Relaxed structures: β-Ga2O3/β-Al1.5Ga0.5O3 on β-AlGaO3(−201)

Each layer is strained to the substrate's lattice, and an alloy is one ordered cell. In a superlattice, the layers' middles were held while the interfaces relaxed.

A superlattice of the two layers (Al18Ga30O72), relaxed in r2SCAN:
120
Lattice="14.4621 0 0 0 2.974 0 5.7844 0 27.923" pbc="T T T"
O 12.878 0 0.924
O 5.565 1.487 0.93
O 10.544 1.487 0.949
O 3.281 0 1.008
O 8.083 0 1.171
O 0.775 1.487 1.208
Al 14.438 0 1.728
Ga 7.19 1.487 1.744
Al 3.381 0 2.805
Ga 10.613 1.487 2.809
O 2.559 1.487 3.311
O 9.701 0 3.387
O 14.614 0 3.522
O 4.955 0 3.609
O 7.312 1.487 3.605
O 12.284 1.487 3.561
Al 12.954 0 4.511
Al 1.119 1.487 4.525
Al 8.259 0 4.576
Al 5.635 1.487 4.565
O 1.802 0 5.474
O 8.93 1.487 5.525
O 13.897 1.487 5.489
O 6.6 0 5.565
O 11.51 0 5.698
O 4.193 1.487 5.761
Al 3.38 0 6.269
Ga 10.6 1.487 6.275
Al 6.749 0 7.361
Ga 13.991 1.487 7.355
O 13.081 0 7.932
O 5.936 1.487 7.869
O 3.529 0 8.065
O 10.694 1.487 8.141
O 15.661 1.487 8.105
O 8.327 0 8.156
Al 11.637 0 9.119
Al 16.332 0 9.054
Al 4.494 1.487 9.065
Al 9.01 1.487 9.105
O 5.174 0 10.021
O 2.817 1.487 10.025
O 9.977 0 10.107
O 12.307 1.487 10.068
O 14.89 0 10.243
O 7.57 1.487 10.319
Al 6.748 0 10.825
Ga 13.978 1.487 10.821
Al 10.153 0 11.902
Ga 2.939 1.487 11.886
O 9.354 1.487 12.422
O 16.508 0 12.459
O 6.848 0 12.622
O 11.713 0 12.706
O 4.564 1.487 12.7
O 14.047 1.487 12.681
Ga 7.851 1.487 13.646
Al 5.204 0 13.665
Ga 15.045 0 13.705
Al 12.383 1.487 13.658
O 8.484 0 14.699
O 13.302 0 14.668
O 6.105 1.487 14.651
O 15.702 1.487 14.745
O 3.783 0 14.875
O 11.001 1.487 14.899
Ga 10.132 0 15.511
Ga 17.375 1.487 15.503
Ga 13.519 0 16.518
Ga 6.297 1.487 16.508
O 5.444 0 17.133
O 12.672 1.487 17.146
O 15.154 0 17.33
O 7.929 1.487 17.323
O 10.279 0 17.366
O 17.515 1.487 17.361
Ga 3.998 0 18.403
Ga 8.544 0 18.385
Ga 11.229 1.487 18.403
Ga 15.773 1.487 18.382
O 16.725 0 19.419
O 9.494 1.487 19.419
O 11.845 0 19.464
O 4.614 1.487 19.464
O 7.101 0 19.657
O 14.332 1.487 19.657
Ga 13.477 0 20.282
Ga 6.246 1.487 20.282
Ga 16.898 0 21.271
Ga 9.667 1.487 21.271
O 8.812 0 21.896
O 16.043 1.487 21.896
O 13.65 0 22.134
O 18.531 0 22.089
O 6.419 1.487 22.134
O 11.3 1.487 22.089
Ga 11.915 0 23.15
Ga 19.146 1.487 23.15
Ga 7.369 0 23.168
Ga 14.602 1.487 23.171
O 5.634 0 24.187
O 15.221 0 24.223
O 7.984 1.487 24.23
O 12.86 1.487 24.192
O 10.47 0 24.42
O 17.703 1.487 24.407
Ga 16.856 0 25.035
Ga 9.616 1.487 25.045
Ga 5.782 0 26.042
Ga 13.001 1.487 26.05
O 12.131 0 26.678
O 19.374 1.487 26.654
O 14.674 1.487 26.808
O 7.429 0 26.854
O 17.074 0 26.885
O 9.809 1.487 26.901
Ga 15.331 0 27.848
Al 10.71 0 27.888
Ga 8.062 1.487 27.907
Al 17.993 1.487 27.894
